Relaxed point defects in Na2NpO4 (Pbca)

Each is one defect in a periodic cell, named by the atoms that it adds and removes. Nearby atoms may have rearranged, and its site needn't be the most stable one. Unless it was free, the lattice is the bulk crystal's, which may come from another functional.

One O vacancy (Na32Np16O63), relaxed in r2SCAN+U:
111
Lattice="0 -11.9012 0 11.5306 5.9506 0 -11.5306 -11.9012 11.546" pbc="T T T"
Np 2.86 -8.93 0.05
Np 2.887 -2.979 0.021
Np 8.629 -2.997 0.028
Np 0 0.001 0
Np 5.756 -0.026 0.031
Np 8.641 2.998 0.037
O 1.181 -4.19 0.524
O 1.76 -1.234 0.537
O 1.134 -10.154 0.563
O 1.713 -7.185 0.557
O 6.854 -4.248 0.649
O 7.487 -1.279 0.579
O 6.88 1.636 0.579
O 7.245 -7.127 0.776
O -0.623 -12.142 1.783
O 3.458 -9.127 1.843
Na 5.75 -8.792 1.837
O -0.612 -6.157 1.781
O 3.507 -3.23 1.808
O 9.253 -3.212 1.802
O 5.121 -0.244 1.811
O 9.274 2.724 1.815
Na -0.028 -8.571 1.874
Na 8.659 -5.598 1.891
Na 2.618 -5.514 1.891
Na -0.003 -2.63 1.864
Na 5.766 -2.588 1.903
Na 2.868 0.338 1.884
Na 8.652 0.341 1.854
Na -2.878 -14.53 3.912
Na -0.014 -11.566 3.914
Na -2.89 -8.591 3.931
Na -0.038 -5.601 3.924
Na 2.898 -2.618 3.937
Na 5.758 0.326 3.937
O -3.498 -12.103 4.021
O 2.259 -12.114 4.024
O 0.59 -9.148 4.012
O 6.375 -9.126 3.991
Na 2.844 -8.599 3.97
O -3.503 -6.171 3.996
O 2.253 -6.15 4.002
O 0.633 -3.181 4.012
O 6.367 -3.183 4.03
Na 5.827 -5.563 4.119
O -1.17 -7.196 5.237
O 4.593 -7.179 5.209
O -1.706 -4.215 5.218
O -1.161 -13.132 5.26
O -1.733 -10.166 5.266
O 4.044 -10.164 5.252
O 4.048 -4.214 5.263
O 4.597 -1.235 5.271
Np -2.879 -11.905 5.801
Np 2.874 -11.902 5.798
Np -5.77 -8.914 5.813
Np -0.014 -8.931 5.788
Np 5.76 -8.924 5.766
Np 2.875 -5.952 5.785
Np -2.879 -5.948 5.762
Np -0.001 -2.98 5.782
O -4.598 -16.607 6.282
O -4.054 -13.643 6.315
O 1.714 -13.647 6.334
O -4.621 -10.679 6.315
O 1.157 -10.664 6.325
O -4.048 -7.691 6.32
O 1.721 -7.697 6.301
O 1.168 -4.723 6.324
O -6.394 -14.659 7.536
O -2.241 -5.724 7.519
Na -5.741 -18.169 7.638
O -0.631 -14.684 7.553
Na -0.006 -12.254 7.641
O -2.275 -11.699 7.578
O 3.491 -11.688 7.569
Na 2.87 -9.267 7.638
O -6.387 -8.717 7.588
O -0.621 -8.713 7.564
O 3.497 -5.762 7.561
Na -2.912 -15.238 7.667
Na -5.758 -12.253 7.667
Na -2.904 -9.258 7.696
Na 0.016 -6.297 7.66
Na 2.867 -3.333 7.661
Na -2.856 -18.186 9.614
Na -5.764 -15.25 9.643
Na -8.654 -18.208 9.703
O -5.058 -17.58 9.667
Na -0.004 -15.213 9.703
Na -2.886 -12.267 9.722
Na -8.649 -12.239 9.719
Na -5.777 -9.269 9.738
Na 0.005 -9.28 9.711
O -9.239 -20.606 9.804
O -9.241 -14.681 9.782
O -3.526 -14.666 9.804
O -5.159 -11.704 9.793
O 0.627 -11.728 9.758
O -3.538 -8.626 9.808
O 0.634 -5.687 9.772
O -1.772 -16.626 11.031
O -6.925 -13.674 11.029
O -1.176 -13.682 11.032
O -1.664 -10.728 10.997
O -1.092 -7.627 10.973
O -7.461 -16.679 11.062
O -7.512 -10.649 11.067
O -6.918 -19.571 11.169
Np -5.739 -17.833 11.499
Np -0.022 -11.915 11.531
